Relaxed structures: F-43m CdSe(100) on I4/mmm Sr3Ti2O7(001)

4 cells of CdSe(100) on 5 of Sr3Ti2O7(001), with [01-1] along [2-10]; the film is strained by +0.8% and +0.8% in the plane and −1.1% along its normal. The learned potential PET-MAD placed the film on the substrate, for up to three pairs of terminations. DFT then relaxed up to 6 Å on each side of the interface, with the rest of the substrate held and the rest of the film rigid, and the same atoms of each slab alone.

The strained slab of F-43m CdSe(100) alone (32 Cd and 32 Se atoms), relaxed in r2SCAN+rVV10:
64
Lattice="3.896 7.7921 0 -7.7921 3.896 0 0 0 34.56" pbc="T T F"
Cd -4.886 2.784 6.548
Cd 0.958 4.731 6.548
Se -2.691 1.687 6.662
Se -7.08 3.882 6.663
Se -1.236 5.83 6.663
Se -4.639 7.531 6.662
Cd -1.963 3.758 8.21
Cd -5.859 5.706 8.21
Cd -0.014 7.654 8.211
Cd -3.911 9.602 8.21
Se -0.008 2.798 9.736
Se -3.917 4.719 9.736
Se 1.927 6.667 9.736
Se -1.956 8.642 9.736
Cd -0.985 0.835 11.24
Cd -4.88 2.783 11.24
Cd 0.964 4.731 11.24
Cd -2.933 6.679 11.24
Se -2.933 1.808 12.75
Se -6.829 3.757 12.75
Se -0.984 5.705 12.75
Se -4.88 7.653 12.75
Cd -1.958 3.757 14.261
Cd -5.854 5.705 14.261
Cd -0.01 7.653 14.261
Cd -3.907 9.601 14.261
Se -0.01 2.782 15.771
Se -3.907 4.731 15.771
Se 1.938 6.679 15.771
Se -1.959 8.627 15.771
Cd -0.985 0.835 17.282
Cd -4.88 2.783 17.282
Cd 0.964 4.731 17.282
Cd -2.933 6.679 17.282
Se -2.933 1.808 18.793
Se -6.829 3.757 18.793
Se -0.984 5.705 18.793
Se -4.88 7.653 18.793
Cd -1.958 3.757 20.303
Cd -5.854 5.705 20.303
Cd -0.01 7.653 20.303
Cd -3.907 9.601 20.303
Se -0.01 2.782 21.814
Se -3.907 4.731 21.814
Se 1.938 6.679 21.814
Se -1.959 8.627 21.814
Cd -0.985 0.835 23.325
Cd -4.88 2.783 23.325
Cd 0.964 4.731 23.325
Cd -2.933 6.679 23.325
Se -2.922 1.799 24.823
Se -6.841 3.762 24.824
Se -0.997 5.71 24.824
Se -4.87 7.643 24.823
Cd -1.961 3.754 26.355
Cd -5.852 5.701 26.358
Cd -0.008 7.649 26.358
Cd -3.909 9.598 26.355
Se 0.112 3.028 27.892
Se -4.024 4.494 27.899
Se 1.82 6.442 27.899
Se -1.836 8.872 27.892
Cd -0.976 0.837 27.996
Cd -2.924 6.681 27.996

The interface (32 Cd, 70 O, 32 Se, 30 Sr and 20 Ti atoms), relaxed in r2SCAN+rVV10:
184
Lattice="3.896 7.7921 0 -7.7921 3.896 0 0 0 60.48" pbc="T T F"
O -3.9 3.893 7.643
O -0.004 3.893 7.643
O -3.9 7.789 7.643
O -0.004 7.789 7.643
O 3.892 7.789 7.643
Sr -1.94 1.952 7.844
Sr -5.836 5.848 7.844
Sr -1.94 5.848 7.844
Sr 1.956 5.848 7.844
Sr -1.94 9.744 7.844
O -0.001 1.946 9.592
Ti -7.787 3.898 9.552
O -5.845 3.894 9.592
Ti -3.891 3.898 9.552
O -1.949 3.894 9.592
Ti 0.005 3.898 9.552
O 1.947 3.894 9.592
O -3.897 5.842 9.592
O -0.001 5.842 9.592
Ti -3.891 7.794 9.552
O -1.949 7.79 9.592
Ti 0.005 7.794 9.552
O 1.947 7.79 9.592
O -3.897 9.738 9.592
O -0.001 9.738 9.592
Sr -1.943 1.949 11.575
O -3.898 3.894 11.56
O -0.002 3.894 11.56
Sr -5.839 5.845 11.575
Sr -1.943 5.845 11.575
Sr 1.953 5.845 11.575
O -3.898 7.79 11.56
O -0.002 7.79 11.56
O 3.894 7.79 11.56
Sr -1.943 9.741 11.575
Ti 0 0 13.529
O -3.896 1.948 13.5
O 0 1.948 13.5
O -5.844 3.896 13.5
Ti -3.896 3.896 13.529
O -1.948 3.896 13.5
Ti 0 3.896 13.529
O 1.948 3.896 13.5
O -3.896 5.844 13.5
O 0 5.844 13.5
Ti -3.896 7.792 13.529
O -1.948 7.792 13.5
Ti 0 7.792 13.529
O 1.948 7.792 13.5
O -3.896 9.74 13.5
Sr -1.948 1.948 15.297
Sr -5.844 5.844 15.297
Sr -1.948 5.844 15.297
Sr 1.948 5.844 15.297
Sr -1.948 9.74 15.297
O 0 0 15.486
O -3.896 3.896 15.486
O 0 3.896 15.486
O -3.896 7.792 15.486
O 0 7.792 15.486
O -1.948 1.948 17.772
O -5.844 5.844 17.772
O -1.948 5.844 17.772
O 1.948 5.844 17.772
O -1.948 9.74 17.772
Sr 0 0 17.961
Sr -3.896 3.896 17.961
Sr 0 3.896 17.961
Sr -3.896 7.792 17.961
Sr 0 7.792 17.961
Ti -1.948 1.948 19.729
Ti -5.844 5.844 19.729
Ti -1.948 5.844 19.729
Ti 1.948 5.844 19.729
Ti -1.948 9.74 19.729
O -3.896 1.948 19.758
O 0 1.948 19.758
O -5.844 3.896 19.758
O -1.948 3.896 19.758
O 1.948 3.896 19.758
O -3.896 5.844 19.758
O 0 5.844 19.758
O -1.948 7.792 19.758
O 1.948 7.792 19.758
O -3.896 9.74 19.758
O -1.963 1.964 21.703
Sr -3.902 3.898 21.696
Sr -0.001 3.897 21.695
O -1.952 5.841 21.71
O 1.935 5.826 21.702
O -5.832 5.86 21.705
Sr -3.896 7.785 21.696
Sr -0.011 7.786 21.694
O -1.932 9.73 21.699
Sr -3.893 11.683 21.692
O 0 1.954 23.631
O -5.842 3.89 23.637
O 1.941 7.798 23.625
O -3.901 9.733 23.628
Ti -1.954 1.943 23.682
O -1.963 3.896 23.676
O 1.947 3.896 23.723
Ti -5.851 5.837 23.712
Ti -1.956 5.835 23.714
O -0.002 5.831 23.675
Ti 1.946 5.837 23.697
O -3.899 5.851 23.686
O -1.939 7.787 23.668
Ti -1.958 9.734 23.706
O 0 9.738 23.707
Sr -3.93 3.887 25.446
Sr -0.03 3.879 25.442
Sr -3.872 7.795 25.44
Sr 0.008 7.766 25.422
Sr 3.882 7.789 25.411
O -1.868 1.936 25.607
O -5.876 5.766 25.619
O -1.941 5.848 25.637
O 1.971 5.944 25.604
O -2.015 9.743 25.606
Se 1.997 4.176 28.125
Se -3.174 1.919 28.181
Cd -0.828 8.753 29.924
Cd 2.502 5.776 29.987
Cd -6.212 6.434 29.974
Cd -2.781 3.535 30.078
Se -4.569 4.978 31.417
Se -2.982 9.077 31.353
Se -0.609 3.06 31.475
Se 0.885 7.164 31.456
Cd -1.767 1.173 32.94
Cd -5.721 3.098 32.942
Cd -3.71 7.028 32.925
Cd 0.16 5.112 32.956
Se -3.735 2.159 34.446
Se -7.631 4.107 34.446
Se -1.787 6.055 34.446
Se -5.683 8.003 34.446
Cd -2.761 4.107 35.957
Cd -6.657 6.055 35.957
Cd -0.813 8.003 35.957
Cd -4.709 9.951 35.957
Se -0.813 3.133 37.467
Se -4.709 5.081 37.467
Se 1.135 7.029 37.467
Se -2.761 8.977 37.467
Cd -1.787 1.185 38.978
Cd -5.683 3.133 38.978
Cd 0.161 5.081 38.978
Cd -3.735 7.029 38.978
Se -3.735 2.159 40.489
Se -7.631 4.107 40.489
Se -1.787 6.055 40.489
Se -5.683 8.003 40.489
Cd -2.761 4.107 41.999
Cd -6.657 6.055 41.999
Cd -0.813 8.003 41.999
Cd -4.709 9.951 41.999
Se -0.813 3.133 43.51
Se -4.709 5.081 43.51
Se 1.135 7.029 43.51
Se -2.761 8.977 43.51
Cd -1.787 1.185 45.021
Cd -5.683 3.133 45.021
Cd 0.161 5.081 45.021
Cd -3.735 7.029 45.021
Se -3.735 2.159 46.531
Se -7.631 4.107 46.531
Se -1.787 6.055 46.531
Se -5.683 8.003 46.531
Cd -2.766 4.084 48.034
Cd -6.646 6.074 48.032
Cd -0.802 8.022 48.032
Cd -4.714 9.928 48.034
Se -0.806 3.139 49.563
Se -4.707 5.081 49.559
Se 1.138 7.029 49.559
Se -2.754 8.983 49.563
Cd -1.308 0.955 50.984
Cd -6.144 3.375 50.991
Cd -0.3 5.323 50.991
Cd -3.256 6.799 50.984
Se -7.642 4.075 52.863
Se -1.798 6.023 52.863

The strained slab of F-43m CdSe(100) alone (32 Cd and 32 Se atoms), relaxed in r2SCAN+rVV10:
64
Lattice="3.896 7.7921 0 -7.7921 3.896 0 0 0 38.4" pbc="T T F"
Se -3.762 2.156 6.822
Se -5.71 8.002 6.823
Cd -3.017 3.623 8.695
Cd -6.439 6.528 8.695
Cd -0.597 8.476 8.695
Cd -4.967 9.469 8.695
Se -0.832 3.127 10.133
Se -4.728 5.075 10.13
Se 1.114 7.025 10.13
Se -2.782 8.972 10.133
Cd -1.787 1.168 11.652
Cd -5.717 3.136 11.652
Cd 0.127 5.084 11.652
Cd -3.735 7.012 11.652
Se -3.752 2.15 13.158
Se -7.648 4.098 13.158
Se -1.804 6.046 13.158
Se -5.7 7.995 13.158
Cd -2.778 4.098 14.668
Cd -6.674 6.046 14.668
Cd -0.83 7.994 14.668
Cd -4.726 9.943 14.668
Se -0.83 3.124 16.179
Se -4.726 5.072 16.179
Se 1.118 7.02 16.179
Se -2.778 8.969 16.179
Cd -1.804 1.176 17.689
Cd -5.7 3.124 17.689
Cd 0.144 5.072 17.689
Cd -3.752 7.021 17.689
Se -3.752 2.15 19.2
Se -7.648 4.098 19.2
Se -1.804 6.046 19.2
Se -5.7 7.995 19.2
Cd -2.778 4.098 20.711
Cd -6.674 6.046 20.711
Cd -0.83 7.994 20.711
Cd -4.726 9.943 20.711
Se -0.83 3.124 22.221
Se -4.726 5.072 22.221
Se 1.118 7.02 22.221
Se -2.778 8.969 22.221
Cd -1.804 1.176 23.732
Cd -5.7 3.124 23.732
Cd 0.144 5.072 23.732
Cd -3.752 7.021 23.732
Se -3.752 2.15 25.243
Se -7.648 4.098 25.243
Se -1.804 6.046 25.243
Se -5.7 7.995 25.243
Cd -2.783 4.076 26.745
Cd -6.663 6.065 26.743
Cd -0.819 8.013 26.743
Cd -4.731 9.92 26.745
Se -0.823 3.131 28.274
Se -4.723 5.073 28.27
Se 1.121 7.021 28.27
Se -2.771 8.975 28.274
Cd -1.325 0.947 29.696
Cd -6.161 3.367 29.702
Cd -0.317 5.315 29.702
Cd -3.273 6.791 29.696
Se -7.659 4.067 31.575
Se -1.815 6.015 31.575
